Relaxed structures from a DFT study of MoOCl3 adsorbed on Si-terminated tetragonal MoSi2(112) precovered with 12.1 O per nm²

They can include metastable forms and reference structures, such as a clean host or a free molecule. Learned potentials proposed many of the starting structures, and made any amorphous part.

A slab (Cl3Mo25O16Si60), relaxed in rev-vdW-DF2 with the first 48 atoms held:
104
Lattice="12.8556 0 0 -3.222 9.6417 0 0 0 30" pbc="T T F"
Si 3.178 3.18 6
Si 9.606 3.18 6
Si -0.039 6.394 6
Si 6.389 6.394 6
Si 3.172 9.608 6
Si 9.6 9.608 6
Si 5.609 2.397 6.673
Si 12.036 2.397 6.673
Si 2.392 5.611 6.673
Si 8.82 5.611 6.673
Si -0.825 8.825 6.673
Si 5.603 8.825 6.673
Mo 1.581 1.583 7.321
Mo 8.009 1.583 7.321
Mo 4.793 4.797 7.321
Mo 11.22 4.797 7.321
Mo 1.576 8.011 7.321
Mo 8.004 8.011 7.321
Si 3.982 0.769 7.968
Si 10.41 0.769 7.968
Si 0.765 3.983 7.968
Si 7.193 3.983 7.968
Si 3.977 7.197 7.968
Si 10.404 7.197 7.968
Si 3.196 3.199 8.641
Si 9.624 3.199 8.641
Si -0.02 6.413 8.641
Si 6.407 6.413 8.641
Si 3.191 9.627 8.641
Si 9.619 9.627 8.641
Mo 5.597 2.385 9.289
Mo 12.024 2.385 9.289
Mo 2.38 5.599 9.289
Mo 8.808 5.599 9.289
Mo -0.836 8.813 9.289
Mo 5.591 8.813 9.289
Si 1.57 1.571 9.937
Si 7.997 1.571 9.937
Si 4.781 4.785 9.937
Si 11.209 4.785 9.937
Si 1.564 7.999 9.937
Si 7.992 7.999 9.937
Si 4 0.787 10.609
Si 10.428 0.787 10.609
Si 0.784 4.001 10.609
Si 7.212 4.001 10.609
Si 3.995 7.215 10.609
Si 10.423 7.215 10.609
Mo 3.182 3.198 11.203
Mo -0.041 6.418 11.218
Mo 6.39 6.432 11.216
Mo 3.196 9.611 11.206
Mo 9.626 9.605 11.202
Mo 9.662 3.192 11.295
Si -0.728 2.268 11.982
Si 5.615 2.385 12.05
Si 2.373 5.533 11.987
Si 8.806 5.682 11.972
Si 5.529 8.786 12.029
Si -0.788 8.86 11.974
Si 8.034 8.1 12.401
Si 4.864 4.888 12.515
Si 1.704 1.653 12.648
Si 8.055 1.662 12.595
Si -1.573 4.947 12.567
Si 1.594 8.147 12.565
Mo 7.234 4.074 13.092
Mo 10.396 7.266 13.133
Mo 4.042 0.817 13.194
Mo 10.386 0.755 13.174
Mo 0.803 3.967 13.241
Mo 3.861 7.261 13.197
Si 10.178 3.151 13.88
Si 2.171 5.929 14.504
O 8.981 4.125 14.629
Si 5.538 8.652 14.555
O 4.165 2.746 14.739
O 9.943 8.398 14.735
O 0.514 5.519 14.765
O 5.551 7.026 14.94
O 3.952 9.012 14.922
Si 5.828 3.203 14.996
Si 2.725 3.525 15.024
Si 6.574 5.659 15.013
Si 9.4 5.758 14.963
Si -0.929 6.459 14.962
Si 5.785 0.393 15.09
O 6.896 9.392 15.056
Si 0.45 2.657 15.423
Si 0.094 9.269 15.454
Mo 11.109 1.54 15.601
O 3.023 5.05 15.627
O 6.398 1.817 15.681
O 7.992 6.255 15.672
O -0.131 7.653 15.712
Si -2.862 9.62 15.78
O 10.758 5.756 15.947
O 5.866 4.525 16.025
O 1.93 0.185 16.209
O 1.901 2.748 16.224
O 1.539 9.488 16.282
Cl 9.277 1.75 16.995
Cl -0.836 3.375 17.051
Cl 8.918 9.32 17.561

A slab (Cl3Mo25O16Si60, net moment 1.2 μB), relaxed in rev-vdW-DF2 with the first 48 atoms held:
104
Lattice="12.8556 0 0 -3.222 9.6417 0 0 0 30" pbc="T T F"
Si 3.178 3.18 6
Si 9.606 3.18 6
Si -0.039 6.394 6
Si 6.389 6.394 6
Si 3.172 9.608 6
Si 9.6 9.608 6
Si 5.609 2.397 6.673
Si 12.036 2.397 6.673
Si 2.392 5.611 6.673
Si 8.82 5.611 6.673
Si -0.825 8.825 6.673
Si 5.603 8.825 6.673
Mo 1.581 1.583 7.321
Mo 8.009 1.583 7.321
Mo 4.793 4.797 7.321
Mo 11.22 4.797 7.321
Mo 1.576 8.011 7.321
Mo 8.004 8.011 7.321
Si 3.982 0.769 7.968
Si 10.41 0.769 7.968
Si 0.765 3.983 7.968
Si 7.193 3.983 7.968
Si 3.977 7.197 7.968
Si 10.404 7.197 7.968
Si 3.196 3.199 8.641
Si 9.624 3.199 8.641
Si -0.02 6.413 8.641
Si 6.407 6.413 8.641
Si 3.191 9.627 8.641
Si 9.619 9.627 8.641
Mo 5.597 2.385 9.289
Mo 12.024 2.385 9.289
Mo 2.38 5.599 9.289
Mo 8.808 5.599 9.289
Mo -0.836 8.813 9.289
Mo 5.591 8.813 9.289
Si 1.57 1.571 9.937
Si 7.997 1.571 9.937
Si 4.781 4.785 9.937
Si 11.209 4.785 9.937
Si 1.564 7.999 9.937
Si 7.992 7.999 9.937
Si 4 0.787 10.609
Si 10.428 0.787 10.609
Si 0.784 4.001 10.609
Si 7.212 4.001 10.609
Si 3.995 7.215 10.609
Si 10.423 7.215 10.609
Mo 3.2 3.193 11.188
Mo 9.61 3.187 11.198
Mo -0.023 6.425 11.194
Mo 6.393 6.415 11.191
Mo 9.614 9.623 11.219
Mo 3.192 9.622 11.251
Si 5.59 2.428 11.999
Si 11.992 2.389 12.036
Si 2.423 5.56 11.984
Si 8.784 5.615 11.993
Si 5.579 8.806 11.954
Si -0.823 8.804 12.122
Si 1.68 1.679 12.52
Si -1.538 4.867 12.498
Si 4.871 4.907 12.528
Si 1.635 8.083 12.53
Si 8.095 8.053 12.532
Si 8.102 1.642 12.562
Mo 0.819 3.99 13.107
Mo 7.203 4.018 13.105
Mo 10.41 7.18 13.133
Mo 10.415 0.731 13.216
Mo 4.045 0.802 13.204
Mo 3.948 7.243 13.213
Si 6.16 0.531 14.4
Si 5.763 8.713 14.46
O 12.275 0.791 14.629
Si 2.221 5.811 14.553
Si -2.862 9.044 14.579
O 9.141 4.011 14.698
O 0.514 5.527 14.696
O 3.959 2.641 14.829
O 4.05 8.961 14.793
Si -0.023 2.447 14.933
Si 10.011 2.59 14.865
O 5.674 7.052 14.874
Si 5.612 3.193 14.953
Si 2.42 3.35 15.025
Si 6.613 5.605 15.014
Si 9.5 5.703 15.009
Si -0.863 6.497 15.003
Si -0.23 9.112 14.968
O 6.315 1.754 15.522
O -1.695 9.522 15.649
O 11.42 2.932 15.685
O 8.043 6.084 15.745
O 0.083 7.693 15.748
O 2.799 4.806 15.761
O 1.306 2.512 15.966
O 5.773 4.501 15.993
O 10.861 5.759 16.017
Cl 8.893 2.129 17.068
Cl 7.571 8.932 17.191
Mo 10.45 1.127 18.515
Cl -0.501 2.253 18.893
O 9.621 0.632 19.876

A slab (Mo24O15Si60), relaxed in rev-vdW-DF2 with the first 48 atoms held:
99
Lattice="12.8556 0 0 -3.222 9.6417 0 0 0 30" pbc="T T F"
Si 3.178 3.18 6
Si 9.606 3.18 6
Si -0.039 6.394 6
Si 6.389 6.394 6
Si 3.172 9.608 6
Si 9.6 9.608 6
Si 5.609 2.397 6.673
Si 12.036 2.397 6.673
Si 2.392 5.611 6.673
Si 8.82 5.611 6.673
Si -0.825 8.825 6.673
Si 5.603 8.825 6.673
Mo 1.581 1.583 7.321
Mo 8.009 1.583 7.321
Mo 4.793 4.797 7.321
Mo 11.22 4.797 7.321
Mo 1.576 8.011 7.321
Mo 8.004 8.011 7.321
Si 3.982 0.769 7.968
Si 10.41 0.769 7.968
Si 0.765 3.983 7.968
Si 7.193 3.983 7.968
Si 3.977 7.197 7.968
Si 10.404 7.197 7.968
Si 3.196 3.199 8.641
Si 9.624 3.199 8.641
Si -0.02 6.413 8.641
Si 6.407 6.413 8.641
Si 3.191 9.627 8.641
Si 9.619 9.627 8.641
Mo 5.597 2.385 9.289
Mo 12.024 2.385 9.289
Mo 2.38 5.599 9.289
Mo 8.808 5.599 9.289
Mo -0.836 8.813 9.289
Mo 5.591 8.813 9.289
Si 1.57 1.571 9.937
Si 7.997 1.571 9.937
Si 4.781 4.785 9.937
Si 11.209 4.785 9.937
Si 1.564 7.999 9.937
Si 7.992 7.999 9.937
Si 4 0.787 10.609
Si 10.428 0.787 10.609
Si 0.784 4.001 10.609
Si 7.212 4.001 10.609
Si 3.995 7.215 10.609
Si 10.423 7.215 10.609
Mo 3.199 3.193 11.187
Mo 9.613 3.187 11.214
Mo -0.023 6.423 11.194
Mo 6.39 6.415 11.19
Mo 3.189 9.621 11.244
Mo 9.615 9.622 11.223
Si 5.572 8.805 11.945
Si 5.588 2.43 12
Si 12.012 2.376 12.025
Si 2.42 5.557 11.985
Si 8.779 5.615 11.997
Si -0.819 8.803 12.118
Si 1.688 1.675 12.524
Si -1.538 4.866 12.494
Si 4.867 4.908 12.53
Si 8.093 8.045 12.528
Si 1.634 8.085 12.528
Si 8.087 1.641 12.554
Mo 0.822 3.982 13.108
Mo 7.194 4.023 13.112
Mo 10.409 7.182 13.129
Mo 10.409 0.725 13.211
Mo 4.051 0.806 13.204
Mo 3.939 7.247 13.214
Si 6.153 0.556 14.425
Si 5.738 8.718 14.44
Si 10.073 2.711 14.596
Si 2.208 5.809 14.553
Si -2.852 9.063 14.552
O 12.251 0.787 14.668
O 9.078 4.035 14.728
O 0.5 5.522 14.697
O 4.031 8.971 14.787
Si -0.036 2.446 14.94
O 3.953 2.643 14.851
O 5.649 7.063 14.88
Si 5.607 3.202 14.974
Si 2.409 3.35 15.043
Si 6.596 5.624 15.018
Si 9.475 5.742 15.019
Si -0.873 6.5 15.003
Si -0.218 9.111 14.958
O 6.331 1.772 15.55
O 11.372 2.997 15.585
O -1.683 9.543 15.618
O 8.019 6.132 15.746
O 0.08 7.693 15.744
O 2.788 4.812 15.766
O 1.277 2.531 15.986
O 5.762 4.52 16
O 10.838 5.787 16.02
